Relaxed point defects in Mn2TaN3 (Cmc21)

Each is one defect in a periodic cell, named by the atoms that it adds and removes. Nearby atoms may have rearranged, and its site needn't be the most stable one. Unless it was free, the lattice is the bulk crystal's, which may come from another functional.

One Ta vacancy (Mn32N48Ta15, net moment 1 μB), relaxed in r2SCAN:
95
Lattice="-9.9195 -5.7713 0.0671 -19.839 0 0 -19.839 -17.1897 -10.6896" pbc="T T T"
Ta -29.758 -18.116 -10.677
Ta -44.63 -21.043 -10.626
Mn -41.364 -21.007 -10.626
Mn -38.001 -21.05 -10.617
Ta -34.721 -21.033 -10.627
Mn -36.376 -18.135 -10.632
Mn -33.002 -18.12 -10.607
Mn -26.522 -18.119 -10.593
Mn -23.146 -18.129 -10.635
N -39.704 -18.033 -8.878
N -29.758 -18.161 -8.663
N -31.348 -15.303 -8.661
N -34.714 -15.186 -8.7
N -24.798 -15.175 -8.701
N -43.094 -18.202 -8.562
N -38.117 -15.276 -8.634
N -28.173 -15.314 -8.631
N -21.409 -15.266 -8.637
N -36.26 -18.203 -8.546
N -33.084 -18.207 -8.512
N -26.433 -18.216 -8.502
Ta -39.687 -16.23 -8.051
Mn -36.406 -16.255 -7.963
Mn -23.117 -16.254 -7.969
Ta -29.76 -16.222 -7.955
Mn -31.401 -13.375 -8.027
Mn -28.128 -13.37 -8.046
Mn -21.506 -13.387 -7.952
Ta -34.73 -13.339 -7.975
Ta -24.78 -13.331 -7.966
Mn -33.006 -16.242 -7.916
Mn -26.497 -16.241 -7.922
Mn -18.174 -13.398 -7.941
N -21.745 -13.584 -6.177
N -17.933 -13.602 -6.164
N -19.848 -10.402 -6.155
N -29.765 -10.574 -6.123
N -34.651 -13.481 -6.003
N -24.841 -13.468 -5.989
N -31.327 -13.347 -5.945
N -28.196 -13.343 -5.948
N -23.247 -10.503 -5.912
N -16.423 -10.473 -5.923
N -26.398 -10.439 -5.932
N -13.271 -10.435 -5.936
Ta -29.761 -12.42 -5.352
Mn -28.034 -9.466 -5.407
Mn -11.637 -9.45 -5.414
Mn -32.998 -12.406 -5.267
Mn -26.518 -12.414 -5.27
Mn -16.532 -12.409 -5.26
Mn -21.462 -9.584 -5.333
Mn -18.224 -9.588 -5.348
Ta -24.79 -9.548 -5.317
Ta -14.879 -9.541 -5.316
Mn -23.11 -12.418 -5.218
N -28.189 -9.615 -3.353
N -31.321 -9.538 -3.358
N -19.85 -6.556 -3.424
N -24.789 -9.481 -3.333
N -14.892 -9.482 -3.327
N -26.341 -6.745 -3.257
N -23.213 -6.71 -3.253
N -16.46 -6.72 -3.252
N -21.435 -9.636 -3.227
N -18.263 -9.648 -3.247
N -13.311 -6.785 -3.224
Mn -18.2 -7.697 -2.656
N -9.951 -6.698 -2.721
Mn -23.089 -4.76 -2.667
Mn -6.655 -4.803 -2.651
Ta -19.85 -4.701 -2.73
Mn -28.043 -7.705 -2.599
Mn -21.488 -7.69 -2.643
Ta -24.771 -7.629 -2.606
Ta -14.918 -7.643 -2.591
Mn -11.608 -7.637 -2.557
Mn -16.577 -4.769 -2.65
Mn -13.203 -4.805 -2.641
Ta -9.929 -4.766 -2.63
N -19.855 -4.863 -0.737
N -14.842 -1.997 -0.681
N -5.003 -2.002 -0.67
N -21.473 -1.913 -0.658
N -26.348 -4.776 -0.553
N -23.226 -4.77 -0.577
N -16.439 -4.776 -0.565
N -9.896 -4.754 -0.63
N -18.208 -1.914 -0.554
N -11.478 -1.845 -0.615
N -8.36 -1.836 -0.623
N -13.32 -4.771 -0.549
Ta -19.82 -0.934 -0.211
Mn -11.621 -3.791 0.036
Mn -8.194 -3.777 0.043
